Relaxed surfaces of Cu3LaSeS2 (Pnma)

Miller indices refer to the conventional cell with roughly a = 7.7 Å, b = 10.0 Å, c = 6.4 Å. A slab's termination, or an adsorbate's site, needn't be the most stable one. Unless it was free, the lattice is the bulk crystal's, which may come from another functional.

A (010) slab (24 Cu, 8 La, 16 S and 8 Se atoms), relaxed in r2SCAN+rVV10:
56
Lattice="6.5119 0 0 0 7.7713 0 0 0 36.464" pbc="T T F"
S 2.271 1.299 8.891
Cu 2.423 3.54 8.92
S 0.985 5.184 8.891
Cu 0.833 7.426 8.92
Se 4.314 3.869 10.463
Se 5.454 7.754 10.463
Cu 3.566 1.561 10.779
Cu 6.202 5.446 10.779
La 0.456 2.471 10.881
La 2.8 6.356 10.881
S 2.344 1.215 12.705
S 0.912 5.101 12.705
Cu 4.952 0.511 12.768
Cu 4.816 4.396 12.768
S 5.599 2.456 13.746
Cu 1.631 3.136 13.66
S 4.169 6.342 13.746
Cu 1.625 7.022 13.66
La 3.769 1.158 15.597
La 5.999 5.044 15.597
Cu 0.378 2.181 15.701
Cu 2.878 6.067 15.701
Se 2.401 3.752 15.82
Se 0.855 7.638 15.82
S 5.498 2.669 17.499
S 4.27 6.554 17.499
Cu 1.403 3.052 17.904
Cu 1.853 6.938 17.904
Cu 4.659 0.834 18.56
Cu 5.109 4.719 18.56
S 2.242 1.217 18.965
S 1.014 5.103 18.965
Se 5.656 0.134 20.644
Se 4.111 4.019 20.644
Cu 3.634 1.704 20.763
Cu 6.133 5.59 20.763
La 0.513 2.727 20.867
La 2.743 6.613 20.867
S 2.343 1.43 22.718
S 0.913 5.315 22.718
Cu 4.887 0.75 22.804
Cu 4.881 4.635 22.804
Cu 1.696 3.375 23.696
Cu 1.56 7.26 23.696
S 5.6 2.671 23.759
S 4.168 6.556 23.759
La 3.712 1.415 25.583
La 6.056 5.301 25.583
Cu 0.31 2.325 25.685
Cu 2.946 6.211 25.685
Se 1.058 0.017 26.001
Se 2.198 3.903 26.001
Cu 5.678 0.345 27.544
Cu 4.089 4.231 27.544
S 5.527 2.587 27.573
S 4.24 6.472 27.573

A (110) slab (24 Cu, 8 La, 16 S and 8 Se atoms), relaxed in r2SCAN+rVV10 with the first 20 atoms held:
56
Lattice="6.5119 0 0 0 12.6831 0 0 0 27.455" pbc="T T F"
Cu 4.786 9.678 11.49
S 2.296 9.794 12.036
Se 2.409 1.155 12.132
Se 5.665 7.589 12.252
S 5.552 11.633 12.348
Cu 1.53 11.75 12.894
La 5.993 1.943 13.149
S 4.216 4.294 13.122
Cu 1.726 4.794 13.37
Cu 3.634 8.552 13.493
Cu 2.878 2.573 13.962
Cu 4.786 6.331 14.085
S 2.296 6.831 14.333
La 0.519 9.182 14.306
Cu 4.982 12.059 14.561
S 0.96 12.175 15.107
Se 0.847 3.536 15.203
Se 4.103 9.97 15.323
S 4.216 1.331 15.419
Cu 1.726 1.447 15.965
S 2.246 1.96 8.222
La 0.669 4.285 8.466
S 1.125 7.158 8.67
Se 0.846 11.492 8.689
Se 4.31 5.388 8.933
Cu 1.907 9.316 8.901
Cu 6.06 8.638 9.045
Cu 3.868 3.082 9.11
S 4.112 9.524 9.264
La 3.558 12.333 9.816
S 5.582 1.978 10.123
Cu 6.113 6.374 10.294
Cu 1.55 2.339 10.35
Cu 0.264 0.076 10.68
Cu 0.568 10.317 10.733
Cu 5.061 4.193 11.028
La 2.797 6.935 11.048
S 1.012 4.532 11.237
S 5.5 6.593 16.218
La 3.715 4.19 16.407
Cu 1.451 6.933 16.427
Cu 5.944 0.809 16.722
Cu 6.248 11.049 16.775
Cu 4.962 8.787 17.105
Cu 0.399 4.751 17.161
S 0.93 9.147 17.332
La 2.954 11.475 17.639
S 2.4 1.601 18.191
Cu 2.644 8.043 18.345
Cu 0.451 2.487 18.41
Se 2.202 5.737 18.522
Cu 4.605 1.809 18.554
S 5.387 3.967 18.785
Se 5.666 12.316 18.766
La 5.843 6.841 18.989
S 4.266 9.165 19.233

A (021) slab (36 Cu, 12 La, 24 S and 12 Se atoms), relaxed in r2SCAN+rVV10 with the first 34 atoms held:
84
Lattice="7.7713 0 0 0 16.4344 0 0 0 28.1878" pbc="T T F"
La 5.096 11.11 11.792
Cu 5.532 2.781 11.878
S 1.256 15.953 12.022
S 6.515 13.661 12.194
Cu 2.239 10.399 12.339
La 2.675 2.07 12.424
Se 7.695 10.027 12.625
Cu 0.753 5.141 12.733
Cu 4.639 4.985 12.853
S 2.63 12.603 13.008
S 6.515 6.214 13.194
Cu 0.753 13.832 13.349
Cu 4.639 13.676 13.469
Se 3.81 8.789 13.577
La 6.561 0.312 13.777
Cu 6.125 8.418 13.863
S 2.63 5.155 14.008
S 5.141 2.864 14.18
Cu 1.647 16.036 14.324
La 1.211 7.707 14.41
Se 3.962 15.664 14.61
Cu 3.133 10.778 14.719
Cu 7.018 10.622 14.839
S 1.256 1.806 14.994
S 5.141 11.85 15.18
Cu 3.133 3.034 15.335
Cu 7.018 2.878 15.455
Se 0.076 14.426 15.563
La 5.096 5.949 15.763
Cu 5.532 14.055 15.849
S 1.256 10.792 15.994
S 6.515 8.501 16.165
Cu 2.239 5.238 16.31
La 2.675 13.344 16.396
S 6.381 2.779 8.179
La 5.085 0.124 8.392
Se 7.62 15.003 8.553
S 2.622 1.651 8.697
Cu 0.593 2.466 9.218
S 6.862 11.406 9.216
Cu 6.031 9.445 9.347
Se 3.772 14.057 9.319
Cu 4.507 2.73 9.396
Cu 1.438 0.015 9.588
La 6.472 5.299 9.8
Cu 6.037 13.532 9.818
S 5.003 7.692 9.965
S 2.802 10.531 10.045
Cu 0.641 9.863 10.097
Cu 2.783 8.286 10.374
La 1.262 12.936 10.428
Cu 1.571 4.754 10.494
S 1.028 6.922 10.487
Se 3.853 4.476 10.732
Cu 7.016 15.695 10.82
Cu 3.338 15.611 11.067
S 5.17 0.574 11.22
Cu 6.883 8.063 11.342
Se 0.089 3.138 11.547
Se 7.682 4.881 16.641
Cu 0.888 16.39 16.846
S 2.601 7.445 16.968
Cu 4.434 8.842 17.121
Cu 0.755 8.758 17.368
Se 3.919 3.543 17.456
S 6.743 1.097 17.7
Cu 6.2 3.265 17.693
La 6.509 11.517 17.76
Cu 4.989 16.167 17.814
S 4.969 13.923 18.143
Cu 7.131 14.59 18.091
S 2.769 0.327 18.222
La 1.299 2.72 18.388
Cu 1.735 10.922 18.37
Cu 6.334 8.004 18.599
Cu 3.265 5.289 18.791
Cu 1.741 15.009 18.841
Se 3.999 10.397 18.869
Cu 7.179 5.553 18.97
S 0.91 13.048 18.972
S 5.149 6.368 19.491
Se 0.152 9.451 19.635
La 2.687 7.895 19.796
S 1.391 5.24 20.008
